Relaxed structures from a DFT study of HBr adsorbed on amorphous HfO2 with 6.7 OH per nm²

They can include metastable forms and reference structures, such as a clean host or a free molecule. Learned potentials proposed many of the starting structures, and made any amorphous part.

A slab (BrH15Hf28O63), relaxed in r2SCAN+rVV10 with the first 49 atoms held:
107
Lattice="11.0452 0 0 -0.3012 10.8186 0 0 0 30" pbc="T T F"
H 3.936 6.808 5
O 4.146 7.473 5.655
H 0.503 1.544 6.021
H 2.618 3.776 6.006
O 1.034 0.885 6.479
O 1.971 3.436 6.627
H 6.892 8.544 6.691
O 1.544 9.102 6.869
O 9.528 8.735 7.066
Hf 3.057 7.979 7.209
H 4.377 10.627 7.22
O 2.018 6.307 7.3
O 4.565 9.685 7.311
O 6.901 8.257 7.61
Hf -0.088 9.996 7.559
O 10.165 4.413 7.75
Hf 2.333 1.742 7.914
O 4.261 1.958 7.916
Hf 1.026 4.792 7.981
H 6.879 6.044 7.958
O 9.872 0.572 8.287
O 6.962 5.309 8.578
O 7.571 2.533 8.751
Hf 8.725 8.243 8.782
O 1.72 0.124 8.932
Hf 5.617 9.168 9.042
O 1.548 3.061 9.13
Hf 8.717 4.309 9.109
O 3.958 7.954 9.117
Hf 5.618 2.347 9.356
O 9.403 6.454 9.389
O 10.53 9.066 9.431
O 5.564 0.263 9.567
Hf 8.797 1.012 9.78
O 7.66 9.826 9.836
O 0.983 5.385 9.872
O 5.046 4.194 9.951
O 6.887 7.56 9.973
O 9.74 2.813 10.215
Hf 6.206 5.764 10.69
O 1.466 8.172 10.661
Hf 0.733 10.249 10.7
Hf -0.152 6.857 10.828
Hf 0.517 3.438 10.92
O 7.726 4.499 10.956
O 4.279 2.079 11.061
O 6.846 1.814 11.203
Hf 3.387 7.977 11.179
O 5.192 9.052 11.168
O 9.952 0.174 11.269
O 0.98 1.48 11.34
O 4.175 6.12 11.328
Hf 5.175 0.306 11.644
O 10.297 5.042 11.591
O 2.79 10.183 11.555
Hf 4.019 3.996 11.761
O 9.41 8.103 11.805
Hf 7.386 8.675 11.766
O 2.08 3.889 12.151
O 6.793 6.85 12.49
O 6.707 10.447 12.497
Hf 7.47 3.143 12.593
O 5.772 4.288 12.575
O 0.445 9.909 12.732
O 0.393 6.869 12.92
Hf 10.786 1.069 12.989
O -0.078 3.164 13.22
O 3.006 8.107 13.244
O 8.857 1.751 13.288
O 4.453 0.097 13.538
Hf 10.229 5.161 13.575
O 8.268 4.748 13.748
H 5.696 5.015 13.805
Hf 10.153 8.607 13.759
Hf 2.25 10.083 13.759
O 7.923 8.735 13.883
O 6.499 1.887 13.964
O 3.164 5.215 14.009
Hf 7.904 0.171 14.147
O 1.567 1.236 14.063
Hf 1.848 3.34 14.149
O 3.893 2.893 14.223
Hf 7.458 6.641 14.427
Hf 1.923 6.806 14.384
O 9.611 10.527 14.385
O 9.489 6.846 14.636
O 5.777 5.436 14.74
O 0.734 5.051 14.835
O 0.99 8.631 14.868
Hf 4.911 1.362 15.046
O 3.107 10.729 15.702
O 6.62 0.203 15.792
Hf 4.188 4.665 15.772
O 2.359 3.581 16.228
O 2.992 6.451 16.197
H 6.217 10.16 16.251
H 2.802 0.014 16.441
O 7.836 5.427 16.433
O 5.035 2.814 16.543
Br 6.285 8.053 16.515
H 1.682 4.141 16.625
H 6.947 5.262 16.838
H 3.197 7.06 16.91
H 8.312 5.959 17.079
H 5.499 2.964 17.37
O 5.196 5.196 17.461
H 5.257 6.121 17.721
